Relaxed structures from a DFT study of interstitial Cu at the coherent twin boundary on (111) in Si (Fd-3m)

They can include metastable forms, forms that only their symmetry keeps from distorting, and reference structures, such as a clean host or a free molecule. Many lattices were held, and may come from another functional. Learned potentials proposed many of the starting structures, and made any amorphous part.

A periodic cell with the fault and a point defect at one site (1 Cu and 288 Si atoms, charge +1), relaxed in r2SCAN:
289
Lattice="11.54 -6.6626 0 0 13.3252 0 0 0 37.7229" pbc="T T T"
Cu 3.845 2.223 0.787
Si 5.771 -3.331 2.344
Si 9.617 -3.33 2.344
Si 7.701 -0.003 2.344
Si 9.618 3.333 2.344
Si 0 6.664 2.344
Si 3.847 6.672 2.344
Si 7.695 6.664 2.344
Si 11.533 6.659 2.344
Si 1.924 9.994 2.344
Si 3.848 -0.014 2.352
Si 1.911 3.34 2.352
Si 5.784 3.34 2.353
Si 11.534 -4.451 3.132
Si 7.694 -4.441 3.133
Si 5.783 -1.111 3.132
Si 9.622 -1.112 3.135
Si 7.702 2.212 3.132
Si 1.929 5.564 3.132
Si 5.766 5.564 3.132
Si 9.613 5.55 3.135
Si 0.001 8.884 3.133
Si 3.848 8.89 3.135
Si 1.912 12.214 3.132
Si 3.848 2.222 3.203
Si 7.694 -4.442 5.488
Si 11.538 -4.439 5.488
Si 5.77 -1.114 5.488
Si 9.616 -1.11 5.488
Si 7.696 2.223 5.488
Si 1.921 5.553 5.488
Si 5.773 5.553 5.488
Si 9.618 5.552 5.489
Si 0 8.883 5.488
Si 3.847 8.882 5.488
Si 1.925 12.211 5.488
Si 3.847 2.221 5.551
Si 9.616 -5.553 6.272
Si 7.695 -2.222 6.272
Si 1.911 1.103 6.281
Si 5.783 1.103 6.281
Si 9.618 1.11 6.272
Si -0.001 4.442 6.273
Si 7.696 4.442 6.273
Si 3.847 4.456 6.281
Si 1.924 7.774 6.272
Si 5.771 7.774 6.272
Si 0 11.103 6.272
Si 3.847 11.102 6.273
Si 9.617 -5.553 8.625
Si 7.693 -2.222 8.625
Si 1.922 1.108 8.633
Si 5.772 1.108 8.633
Si 9.617 1.11 8.625
Si 0 4.441 8.626
Si 3.847 4.443 8.633
Si 7.694 4.441 8.626
Si 1.924 7.772 8.625
Si 5.771 7.771 8.625
Si 0.001 11.103 8.625
Si 3.847 11.102 8.626
Si 5.771 -3.333 9.412
Si 9.617 -3.333 9.412
Si 3.847 -0.003 9.414
Si 7.697 -0.003 9.415
Si 1.923 3.331 9.414
Si 5.772 3.331 9.414
Si 9.618 3.33 9.412
Si 0.001 6.662 9.412
Si 3.847 6.664 9.415
Si 7.694 6.662 9.412
Si 11.538 6.66 9.415
Si 1.924 9.992 9.412
Si 5.771 -3.333 11.786
Si 9.618 -3.333 11.786
Si 3.848 -0.002 11.787
Si 7.695 -0.002 11.788
Si 1.924 3.33 11.787
Si 5.771 3.33 11.787
Si 9.618 3.329 11.786
Si 0.001 6.661 11.786
Si 3.848 6.662 11.788
Si 7.694 6.661 11.786
Si 1.924 9.992 11.786
Si 0 13.323 11.788
Si 7.694 -2.223 12.573
Si 1.924 1.108 12.573
Si 5.771 1.108 12.573
Si 9.618 1.109 12.573
Si 0 4.44 12.573
Si 3.847 4.44 12.573
Si 7.695 4.44 12.573
Si 1.924 7.772 12.573
Si 5.771 7.772 12.573
Si 9.617 7.771 12.573
Si 0.001 11.102 12.573
Si 3.848 11.102 12.573
Si 3.848 -2.223 14.926
Si 7.694 -2.223 14.926
Si 1.924 1.109 14.926
Si 5.771 1.109 14.925
Si 9.618 1.109 14.926
Si 0.001 4.44 14.926
Si 3.848 4.44 14.926
Si 7.694 4.44 14.926
Si 1.924 7.771 14.926
Si 5.771 7.771 14.926
Si 9.617 7.771 14.926
Si 0.001 11.102 14.926
Si 5.771 -1.112 15.708
Si 9.618 -1.112 15.708
Si 0.001 2.219 15.708
Si 3.848 2.219 15.708
Si 7.694 2.219 15.708
Si 1.924 5.551 15.708
Si 5.771 5.551 15.708
Si 9.617 5.55 15.708
Si 0.001 8.882 15.708
Si 3.847 8.882 15.708
Si 7.694 8.882 15.708
Si 1.924 12.213 15.708
Si 7.694 -4.443 18.063
Si 1.924 -1.112 18.062
Si 5.77 -1.112 18.062
Si 9.617 -1.112 18.063
Si 0 2.219 18.062
Si 3.847 2.219 18.062
Si 7.694 2.219 18.062
Si 1.924 5.551 18.062
Si 5.77 5.551 18.062
Si 9.617 5.551 18.063
Si 0 8.882 18.063
Si 3.847 8.882 18.063
Si 5.77 -3.333 18.846
Si 9.617 -3.333 18.845
Si 3.847 -0.001 18.845
Si 7.694 -0.001 18.845
Si 1.923 3.33 18.845
Si 5.77 3.33 18.845
Si 9.617 3.33 18.845
Si 0 6.661 18.845
Si 3.847 6.661 18.845
Si 7.693 6.661 18.845
Si 1.924 9.993 18.845
Si 0 13.324 18.845
Si 5.77 -3.332 21.2
Si 9.616 -3.332 21.2
Si 0 -0.001 21.2
Si 3.846 -0.001 21.2
Si 7.693 -0.001 21.2
Si 1.923 3.33 21.2
Si 5.77 3.33 21.2
Si 9.616 3.33 21.2
Si 0 6.662 21.2
Si 3.846 6.662 21.2
Si 7.693 6.662 21.2
Si 1.923 9.993 21.2
Si 9.616 -5.553 21.983
Si 3.846 -2.222 21.983
Si 7.693 -2.222 21.983
Si 1.923 1.11 21.983
Si 5.769 1.11 21.983
Si 9.616 1.11 21.983
Si -0.001 4.441 21.983
Si 3.846 4.441 21.983
Si 7.693 4.441 21.983
Si 1.923 7.772 21.983
Si 5.769 7.772 21.983
Si -0.001 11.104 21.983
Si 9.616 -5.552 24.338
Si 3.846 -2.221 24.338
Si 7.692 -2.221 24.338
Si 11.539 -2.221 24.338
Si 1.922 1.111 24.338
Si 5.769 1.111 24.338
Si 9.616 1.111 24.338
Si 3.846 4.442 24.338
Si 7.693 4.442 24.338
Si 1.922 7.773 24.338
Si 5.769 7.773 24.338
Si -0.001 11.105 24.338
Si 7.692 -4.441 25.121
Si 11.539 -4.441 25.12
Si 1.922 -1.11 25.12
Si 5.769 -1.11 25.12
Si 9.615 -1.11 25.121
Si 3.845 2.221 25.12
Si 7.692 2.221 25.12
Si 1.922 5.552 25.12
Si 5.769 5.552 25.12
Si 9.616 5.553 25.121
Si -0.001 8.884 25.12
Si 3.845 8.884 25.121
Si 7.693 -4.44 27.474
Si 1.923 -1.11 27.473
Si 5.769 -1.11 27.473
Si 9.616 -1.109 27.474
Si -0.001 2.222 27.473
Si 3.846 2.222 27.473
Si 7.693 2.222 27.473
Si 1.922 5.554 27.473
Si 5.77 5.554 27.473
Si 9.616 5.553 27.474
Si -0.001 8.885 27.474
Si 3.846 8.885 27.474
Si 5.769 -3.33 28.26
Si 9.616 -3.33 28.26
Si -0.001 0.002 28.259
Si 3.846 0.001 28.259
Si 7.692 0.001 28.259
Si 1.922 3.333 28.259
Si 5.769 3.333 28.259
Si 9.616 3.333 28.26
Si -0.001 6.664 28.26
Si 3.846 6.663 28.259
Si 7.692 6.664 28.26
Si 1.922 9.995 28.26
Si 5.77 -3.329 30.634
Si 9.616 -3.33 30.634
Si 0 0.002 30.633
Si 3.846 0.001 30.633
Si 7.692 0.002 30.632
Si 1.922 3.334 30.633
Si 5.771 3.334 30.632
Si 9.617 3.333 30.634
Si 0 6.665 30.634
Si 3.846 6.664 30.632
Si 7.693 6.665 30.634
Si 1.923 9.996 30.634
Si 7.693 -4.44 31.421
Si 1.923 -1.108 31.42
Si 5.77 -1.108 31.42
Si 9.616 -1.108 31.418
Si 0 2.223 31.42
Si 3.847 2.223 31.413
Si 7.693 2.223 31.42
Si 1.924 5.554 31.42
Si 5.77 5.554 31.42
Si 9.617 5.555 31.418
Si 0 8.886 31.421
Si 3.847 8.885 31.418
Si 7.693 -4.439 33.774
Si 11.538 -4.441 33.773
Si 1.921 -1.109 33.773
Si 5.772 -1.109 33.773
Si 9.612 -1.106 33.77
Si 3.847 2.223 33.765
Si 7.696 2.222 33.773
Si 1.924 5.557 33.773
Si 5.77 5.557 33.773
Si 9.622 5.557 33.771
Si 0 8.886 33.774
Si 3.847 8.881 33.77
Si 3.847 -2.221 34.546
Si 11.538 -2.217 34.546
Si 1.928 1.115 34.55
Si 5.767 1.115 34.549
Si 3.847 4.44 34.549
Si 7.696 4.446 34.546
Si 9.616 -5.55 34.56
Si 7.694 -2.219 34.56
Si 9.618 1.113 34.56
Si 1.923 7.776 34.559
Si 5.771 7.776 34.56
Si 0 11.106 34.56
Si 9.621 -5.547 36.914
Si 7.689 -2.217 36.913
Si 11.491 -2.191 36.897
Si 1.912 1.106 36.907
Si 5.784 1.105 36.906
Si 9.614 1.116 36.913
Si 3.847 4.459 36.906
Si 7.742 4.472 36.897
Si 1.923 7.77 36.913
Si 5.772 7.771 36.913
Si 0.005 11.108 36.913
Si 3.847 11.05 36.897
Si 9.604 -3.332 37.713
Si 3.848 -0.06 37.684
Si 7.701 -0.001 37.716
Si 11.537 0.014 37.712
Si 9.63 3.33 37.713
Si 1.87 3.366 37.683
Si 5.825 3.365 37.684
Si 3.848 6.672 37.716
Si 7.698 6.677 37.713
Si 11.535 6.661 37.716
Si 1.915 9.986 37.712
Si 5.779 9.987 37.713

A periodic cell with the fault and a point defect at one site (1 Cu and 288 Si atoms, charge +1), relaxed in r2SCAN:
289
Lattice="11.54 -6.6626 0 0 13.3252 0 0 0 37.7229" pbc="T T T"
Cu 0.999 1.644 1.177
Si 5.761 -3.321 2.339
Si 9.597 -3.32 2.348
Si 3.83 0.01 2.336
Si 7.68 0.003 2.339
Si 11.509 0.02 2.333
Si 5.781 3.335 2.345
Si 9.609 3.329 2.339
Si 3.845 6.671 2.339
Si 7.661 6.68 2.333
Si 1.925 9.983 2.345
Si 1.965 3.407 2.392
Si 11.496 6.589 2.393
Si 7.678 -4.432 3.136
Si 5.757 -1.103 3.129
Si 9.601 -1.101 3.136
Si 3.864 2.228 3.144
Si 7.693 2.218 3.137
Si 11.533 2.232 3.135
Si 9.545 5.54 3.145
Si 1.898 5.621 3.144
Si 5.757 5.553 3.135
Si 3.85 8.886 3.137
Si 1.926 12.197 3.145
Si 11.497 -4.417 3.208
Si 7.691 -4.437 5.49
Si 5.766 -1.107 5.486
Si 9.612 -1.11 5.49
Si 0.016 2.212 5.548
Si 3.856 2.223 5.499
Si 7.696 2.219 5.491
Si 11.539 2.221 5.49
Si 1.921 5.559 5.498
Si 5.77 5.554 5.49
Si 9.61 5.551 5.499
Si 3.85 8.882 5.491
Si 1.926 12.206 5.499
Si 3.851 -2.225 6.279
Si 7.689 -2.218 6.274
Si 11.538 -2.213 6.281
Si 1.945 1.098 6.288
Si 5.776 1.109 6.279
Si 9.618 1.11 6.277
Si 3.847 4.446 6.275
Si 7.688 4.438 6.279
Si 11.537 4.44 6.275
Si 1.924 7.78 6.279
Si 5.772 7.773 6.277
Si 9.609 7.772 6.281
Si 9.614 -5.551 8.634
Si 3.847 -2.221 8.631
Si 7.69 -2.219 8.627
Si 11.538 -2.218 8.634
Si 1.927 1.109 8.638
Si 5.771 1.111 8.631
Si 9.616 1.111 8.629
Si 3.845 4.444 8.628
Si 7.691 4.442 8.631
Si 11.537 4.443 8.629
Si 1.923 7.776 8.631
Si 5.77 7.774 8.629
Si 5.77 -3.331 9.416
Si 9.613 -3.329 9.415
Si -0.001 0 9.416
Si 3.851 -0.002 9.42
Si 7.694 0.001 9.416
Si 1.923 3.333 9.416
Si 5.768 3.332 9.416
Si 9.615 3.332 9.416
Si 0 6.666 9.417
Si 3.846 6.665 9.416
Si 7.691 6.662 9.417
Si 1.922 9.996 9.416
Si 5.77 -3.331 11.79
Si 9.616 -3.33 11.789
Si 0 0.001 11.789
Si 3.848 0 11.792
Si 7.693 0.001 11.79
Si 1.923 3.332 11.789
Si 5.769 3.332 11.789
Si 9.616 3.332 11.789
Si 0 6.664 11.79
Si 3.846 6.664 11.789
Si 7.693 6.663 11.79
Si 1.923 9.995 11.789
Si 9.616 -5.551 12.575
Si 3.846 -2.221 12.576
Si 7.693 -2.22 12.575
Si 1.923 1.111 12.575
Si 5.77 1.112 12.576
Si 9.616 1.111 12.575
Si -0.001 4.442 12.575
Si 3.846 4.443 12.575
Si 7.693 4.442 12.575
Si 1.923 7.774 12.575
Si 5.769 7.774 12.575
Si -0.001 11.105 12.575
Si 9.617 -5.551 14.927
Si 3.847 -2.221 14.928
Si 7.694 -2.22 14.928
Si 1.924 1.111 14.928
Si 5.771 1.112 14.928
Si 9.617 1.111 14.928
Si 0 4.442 14.927
Si 3.847 4.443 14.928
Si 7.693 4.442 14.928
Si 1.924 7.774 14.928
Si 5.77 7.774 14.928
Si 0 11.105 14.928
Si 7.693 -4.441 15.71
Si 1.923 -1.11 15.709
Si 5.77 -1.11 15.71
Si 9.617 -1.11 15.71
Si 0 2.222 15.709
Si 3.847 2.222 15.709
Si 7.694 2.222 15.71
Si 1.923 5.553 15.709
Si 5.77 5.553 15.71
Si 9.617 5.553 15.709
Si 0 8.884 15.71
Si 3.847 8.884 15.71
Si 7.694 -4.441 18.064
Si 1.924 -1.11 18.064
Si 5.771 -1.11 18.064
Si 9.617 -1.11 18.064
Si 0.001 2.221 18.064
Si 3.847 2.221 18.064
Si 7.694 2.221 18.065
Si 1.924 5.553 18.064
Si 5.771 5.553 18.064
Si 9.617 5.553 18.064
Si 0.001 8.884 18.064
Si 3.847 8.884 18.065
Si 5.77 -3.331 18.846
Si 9.617 -3.331 18.846
Si 0 0 18.846
Si 3.847 0 18.846
Si 7.694 0 18.847
Si 1.924 3.332 18.846
Si 5.77 3.332 18.847
Si 9.617 3.332 18.847
Si 0 6.663 18.846
Si 3.847 6.663 18.847
Si 7.694 6.663 18.846
Si 1.924 9.994 18.847
Si 5.771 -3.331 21.201
Si 9.617 -3.331 21.201
Si 0.001 0 21.201
Si 3.847 0 21.201
Si 7.694 0 21.201
Si 1.924 3.332 21.201
Si 5.771 3.332 21.201
Si 9.618 3.332 21.201
Si 0.001 6.663 21.201
Si 3.847 6.663 21.201
Si 7.694 6.663 21.201
Si 1.924 9.994 21.201
Si 9.617 -5.552 21.984
Si 3.847 -2.221 21.983
Si 7.694 -2.221 21.983
Si 1.924 1.111 21.983
Si 5.771 1.111 21.983
Si 9.617 1.111 21.983
Si 0.001 4.442 21.984
Si 3.847 4.442 21.984
Si 7.694 4.442 21.983
Si 1.924 7.773 21.983
Si 5.77 7.773 21.983
Si 0.001 11.105 21.984
Si 9.617 -5.552 24.338
Si 3.847 -2.221 24.338
Si 7.694 -2.221 24.338
Si 1.924 1.11 24.338
Si 5.771 1.11 24.338
Si 9.617 1.111 24.337
Si 0.001 4.442 24.338
Si 3.848 4.442 24.338
Si 7.694 4.442 24.338
Si 1.924 7.773 24.338
Si 5.771 7.773 24.337
Si 0.001 11.104 24.338
Si 7.694 -4.442 25.119
Si 1.924 -1.11 25.12
Si 5.771 -1.111 25.119
Si 9.617 -1.11 25.119
Si 0.001 2.221 25.12
Si 3.847 2.221 25.12
Si 7.694 2.221 25.119
Si 1.924 5.552 25.12
Si 5.771 5.552 25.12
Si 9.617 5.552 25.12
Si 0 8.883 25.12
Si 3.847 8.883 25.119
Si 7.693 -4.442 27.471
Si 1.924 -1.11 27.473
Si 5.771 -1.111 27.472
Si 9.617 -1.109 27.471
Si 0 2.221 27.473
Si 3.848 2.221 27.473
Si 7.694 2.221 27.472
Si 1.925 5.552 27.472
Si 5.771 5.553 27.472
Si 9.618 5.552 27.472
Si 0 8.883 27.472
Si 3.848 8.883 27.472
Si 5.77 -3.331 28.258
Si 9.616 -3.33 28.255
Si 0 0 28.258
Si 3.848 -0.001 28.258
Si 7.694 0 28.258
Si 1.924 3.331 28.258
Si 5.771 3.332 28.257
Si 9.617 3.331 28.258
Si 0.001 6.662 28.258
Si 3.847 6.663 28.258
Si 7.695 6.662 28.258
Si 1.924 9.993 28.257
Si 5.769 -3.331 30.631
Si 9.612 -3.329 30.627
Si 0 -0.001 30.631
Si 3.85 -0.002 30.632
Si 7.693 0.001 30.631
Si 1.924 3.332 30.632
Si 5.772 3.333 30.629
Si 9.617 3.33 30.632
Si 0.001 6.661 30.632
Si 3.848 6.663 30.632
Si 7.695 6.663 30.632
Si 1.923 9.992 30.629
Si 7.692 -4.441 31.417
Si 11.535 -4.439 31.409
Si 1.925 -1.112 31.413
Si 5.773 -1.112 31.42
Si 9.616 -1.109 31.417
Si 3.849 2.221 31.413
Si 7.693 2.221 31.418
Si 1.926 5.552 31.419
Si 5.772 5.553 31.417
Si 9.618 5.551 31.419
Si 0 8.882 31.417
Si 3.847 8.884 31.418
Si 11.516 -4.428 33.759
Si 5.774 -1.113 33.773
Si 9.612 -1.106 33.769
Si 3.855 2.224 33.765
Si 7.691 2.222 33.77
Si 11.539 2.215 33.769
Si 9.615 5.549 33.772
Si 1.926 5.555 33.772
Si 5.774 5.556 33.769
Si 3.845 8.885 33.77
Si 7.687 8.885 33.769
Si 1.925 12.206 33.765
Si 11.537 -2.211 34.55
Si 1.907 1.12 34.493
Si 3.852 4.444 34.55
Si 9.607 7.771 34.55
Si 0.001 11.099 34.55
Si 3.851 -2.221 34.557
Si 7.697 -2.223 34.561
Si 5.772 1.107 34.557
Si 9.613 1.113 34.556
Si 7.693 4.441 34.557
Si 1.924 7.774 34.557
Si 5.766 7.775 34.556
Si 1.968 1.085 36.831
Si 7.706 -2.228 36.918
Si 11.537 -2.204 36.904
Si 5.786 1.102 36.911
Si 9.614 1.109 36.91
Si 7.705 4.442 36.912
Si 3.914 4.453 36.904
Si 1.929 7.762 36.912
Si 5.77 7.776 36.91
Si 9.6 7.768 36.904
Si 0.024 11.04 36.904
Si 3.862 11.094 36.911
Si 5.783 -3.334 37.708
Si 9.632 -3.34 37.711
Si 3.868 -0.012 37.697
Si 7.702 -0.009 37.707
Si 11.538 0.011 37.702
Si 5.801 3.315 37.714
Si 9.618 3.324 37.707
Si 1.964 3.401 37.657
Si 11.5 6.593 37.657
Si 3.853 6.665 37.707
Si 7.683 6.659 37.702
Si 1.953 9.975 37.714

A periodic cell with the fault and a point defect at one site (1 Cu and 288 Si atoms, charge +1), relaxed in r2SCAN:
289
Lattice="11.54 -6.6626 0 0 13.3252 0 0 0 37.7229" pbc="T T T"
Si 3.859 -0.007 0.001
Si 1.923 3.347 0.002
Si 11.527 6.656 0.001
Si 5.768 -3.33 2.347
Si 9.615 -3.33 2.348
Si 7.692 0.002 2.347
Si 11.538 0.001 2.347
Si 5.769 3.333 2.348
Si 9.616 3.332 2.347
Si 3.846 6.663 2.347
Si 7.692 6.664 2.347
Si 1.922 9.994 2.348
Si 3.847 0 2.356
Si 1.922 3.335 2.356
Si 11.537 6.663 2.356
Si 7.692 -4.44 3.131
Si 11.538 -4.44 3.134
Si 1.922 -1.111 3.134
Si 5.772 -1.111 3.134
Si 9.615 -1.109 3.131
Si 3.847 2.223 3.134
Si 7.693 2.222 3.131
Si 11.539 2.222 3.131
Si 1.922 5.557 3.134
Si 5.769 5.554 3.131
Si 9.613 5.552 3.134
Si 3.846 8.884 3.131
Si 7.692 -4.44 5.486
Si 11.538 -4.44 5.488
Si 1.922 -1.109 5.488
Si 5.769 -1.109 5.489
Si 9.615 -1.109 5.486
Si 3.846 2.223 5.488
Si 7.692 2.222 5.486
Si 11.539 2.222 5.486
Si 1.922 5.555 5.489
Si 5.769 5.554 5.486
Si 9.615 5.553 5.489
Si 3.845 8.885 5.486
Si 9.615 -5.55 6.27
Si 3.846 -2.22 6.27
Si 7.693 -2.22 6.27
Si 11.539 -2.219 6.27
Si 1.922 1.112 6.27
Si 5.769 1.112 6.27
Si 9.616 1.112 6.269
Si 3.846 4.444 6.27
Si 7.691 4.443 6.27
Si 11.539 4.443 6.27
Si 1.922 7.776 6.27
Si 5.769 7.775 6.269
Si 9.615 -5.551 8.622
Si 3.846 -2.22 8.622
Si 7.692 -2.22 8.623
Si 11.539 -2.219 8.622
Si 1.922 1.112 8.622
Si 5.769 1.112 8.622
Si 9.616 1.112 8.622
Si 3.846 4.443 8.622
Si 7.692 4.443 8.622
Si 11.539 4.443 8.622
Si 1.922 7.775 8.623
Si 5.769 7.774 8.622
Si 5.769 -3.33 9.408
Si 9.616 -3.33 9.408
Si -0.001 0.001 9.408
Si 3.846 0.001 9.408
Si 7.693 0.001 9.408
Si 1.922 3.333 9.408
Si 5.769 3.333 9.409
Si 9.616 3.333 9.408
Si -0.001 6.664 9.408
Si 3.846 6.664 9.408
Si 7.692 6.664 9.408
Si 1.922 9.996 9.408
Si 5.77 -3.33 11.782
Si 9.617 -3.33 11.782
Si 0 0.001 11.782
Si 3.846 0.001 11.782
Si 7.693 0.001 11.782
Si 1.923 3.332 11.782
Si 5.77 3.332 11.782
Si 9.616 3.332 11.782
Si 0 6.664 11.782
Si 3.846 6.664 11.782
Si 7.693 6.664 11.782
Si 1.923 9.995 11.782
Si 9.616 -5.552 12.568
Si 3.846 -2.22 12.568
Si 7.693 -2.22 12.568
Si 1.923 1.111 12.568
Si 5.77 1.111 12.568
Si 9.616 1.111 12.568
Si 0 4.442 12.568
Si 3.846 4.442 12.568
Si 7.693 4.442 12.568
Si 1.923 7.774 12.568
Si 5.77 7.774 12.568
Si 0 11.105 12.568
Si 9.617 -5.552 14.921
Si 3.847 -2.221 14.921
Si 7.694 -2.221 14.921
Si 1.924 1.111 14.921
Si 5.771 1.111 14.921
Si 9.617 1.111 14.921
Si 0.001 4.442 14.921
Si 3.847 4.442 14.921
Si 7.694 4.442 14.921
Si 1.924 7.773 14.921
Si 5.771 7.773 14.921
Si 0.001 11.105 14.921
Si 7.694 -4.442 15.703
Si 1.924 -1.11 15.703
Si 5.771 -1.11 15.703
Si 9.617 -1.11 15.703
Si 0.001 2.221 15.703
Si 3.847 2.221 15.703
Si 7.694 2.221 15.703
Si 1.924 5.552 15.703
Si 5.771 5.552 15.703
Si 9.617 5.552 15.703
Si 0.001 8.884 15.703
Si 3.847 8.884 15.703
Si 7.695 -4.442 18.057
Si 1.925 -1.111 18.058
Si 5.771 -1.111 18.057
Si 9.618 -1.111 18.058
Si 0.001 2.22 18.058
Si 3.848 2.22 18.058
Si 7.695 2.22 18.058
Si 1.925 5.551 18.057
Si 5.772 5.551 18.058
Si 9.618 5.552 18.057
Si 0.002 8.883 18.058
Si 3.848 8.883 18.058
Si 5.771 -3.332 18.84
Si 9.618 -3.332 18.841
Si 0.002 -0.001 18.841
Si 3.848 -0.001 18.841
Si 7.695 -0.001 18.84
Si 1.925 3.33 18.841
Si 5.772 3.331 18.841
Si 9.618 3.331 18.84
Si 0.002 6.662 18.84
Si 3.848 6.662 18.84
Si 7.695 6.662 18.84
Si 1.925 9.993 18.841
Si 5.772 -3.332 21.195
Si 9.618 -3.332 21.196
Si 0.002 -0.001 21.196
Si 3.848 -0.001 21.196
Si 7.695 -0.001 21.195
Si 1.925 3.33 21.196
Si 5.772 3.33 21.196
Si 9.618 3.33 21.195
Si 0.002 6.661 21.195
Si 3.848 6.661 21.195
Si 7.695 6.661 21.195
Si 1.925 9.992 21.196
Si 9.618 -5.554 21.978
Si 3.848 -2.222 21.978
Si 7.694 -2.222 21.979
Si 1.925 1.109 21.979
Si 5.772 1.109 21.978
Si 9.618 1.109 21.976
Si 0.002 4.441 21.978
Si 3.848 4.441 21.978
Si 7.696 4.441 21.979
Si 1.925 7.771 21.979
Si 5.772 7.772 21.976
Si 0.001 11.103 21.978
Si 3.849 -2.223 24.333
Si 7.694 -2.222 24.334
Si 1.925 1.109 24.334
Si 5.773 1.109 24.333
Si 9.619 1.109 24.33
Si 0.001 4.441 24.333
Si 3.849 4.441 24.333
Si 7.696 4.441 24.334
Si 1.925 7.77 24.334
Si 5.772 7.772 24.33
Si 9.617 7.771 24.333
Si 0.001 11.102 24.333
Si 7.694 -4.443 25.114
Si 5.77 -1.111 25.118
Si 9.618 -1.111 25.114
Si 0 2.22 25.113
Si 3.85 2.22 25.113
Si 7.696 2.219 25.114
Si 1.925 5.549 25.118
Si 5.772 5.552 25.114
Si 9.619 5.551 25.118
Si 0.001 8.881 25.114
Si 3.849 8.881 25.114
Si 1.925 12.212 25.113
Si 5.772 -1.112 27.473
Si 9.617 -1.107 27.467
Si -0.001 2.22 27.466
Si 3.85 2.221 27.466
Si 7.699 2.218 27.466
Si 11.539 2.217 27.467
Si 1.925 5.552 27.473
Si 5.772 5.556 27.466
Si 9.617 5.55 27.472
Si 3.851 8.879 27.467
Si 7.691 8.881 27.467
Si 1.925 12.211 27.467
Si 9.614 -3.33 28.245
Si 3.843 0.001 28.25
Si 1.924 3.324 28.25
Si 5.776 3.333 28.244
Si 1.925 9.988 28.246
Si 0.005 0.001 28.25
Si 7.694 0 28.259
Si 9.619 3.33 28.259
Si 0.001 6.66 28.259
Si 3.848 6.66 28.259
Si 7.695 6.663 28.259
Si 5.77 9.992 28.26
Si 5.767 -3.331 30.632
Si 9.572 -3.304 30.615
Si 3.862 -0.006 30.625
Si 7.691 0.002 30.632
Si 1.926 3.346 30.624
Si 9.623 3.331 30.632
Si 5.823 3.361 30.613
Si 0 6.659 30.632
Si 3.848 6.658 30.632
Si 7.697 6.666 30.632
Si 11.527 6.655 30.625
Si 1.925 9.943 30.616
Si 11.489 -4.413 31.407
Si 5.778 -1.115 31.438
Si 9.615 -1.098 31.434
Si 7.708 2.217 31.434
Si 11.534 2.213 31.434
Si 3.908 2.255 31.403
Si 9.61 5.547 31.437
Si 1.924 5.56 31.438
Si 5.775 5.566 31.434
Si 3.856 8.875 31.434
Si 7.683 8.881 31.434
Si 1.924 12.158 31.408
Cu 1.942 1.128 32.237
Si 7.692 -4.442 33.786
Si 11.526 -4.435 33.796
Si 5.776 -1.115 33.786
Si 9.615 -1.111 33.786
Si 3.86 2.228 33.795
Si 7.694 2.221 33.786
Si 9.609 5.547 33.786
Si 1.922 5.559 33.786
Si 5.77 5.552 33.786
Si 0 8.882 33.786
Si 3.846 8.882 33.786
Si 1.922 12.2 33.796
Si 3.858 -2.223 34.574
Si 7.697 -2.224 34.576
Si 1.922 1.11 34.647
Si 5.777 1.1 34.574
Si 9.616 1.11 34.575
Si 7.688 4.439 34.577
Si 11.527 4.44 34.574
Si 0.004 4.452 34.574
Si 3.841 4.453 34.574
Si 1.923 7.778 34.576
Si 5.77 7.773 34.575
Si 9.608 7.762 34.574
Si 9.614 -5.55 36.93
Si 7.692 -2.22 36.93
Si 11.536 -2.22 36.93
Si 5.771 1.113 36.93
Si 9.616 1.111 36.929
Si 3.849 4.443 36.93
Si 7.693 4.442 36.93
Si 1.922 7.773 36.93
Si 5.769 7.774 36.929
Si 0 11.102 36.93
Si 3.845 11.102 36.93
Si 1.923 1.111 36.995
Si 5.77 -3.332 37.715
Si 9.614 -3.33 37.716
Si 7.694 0 37.715
Si 11.539 0.002 37.715
Si 5.771 3.333 37.716
Si 9.615 3.331 37.715
Si 3.846 6.664 37.715
Si 7.691 6.663 37.715
Si 1.922 9.993 37.716
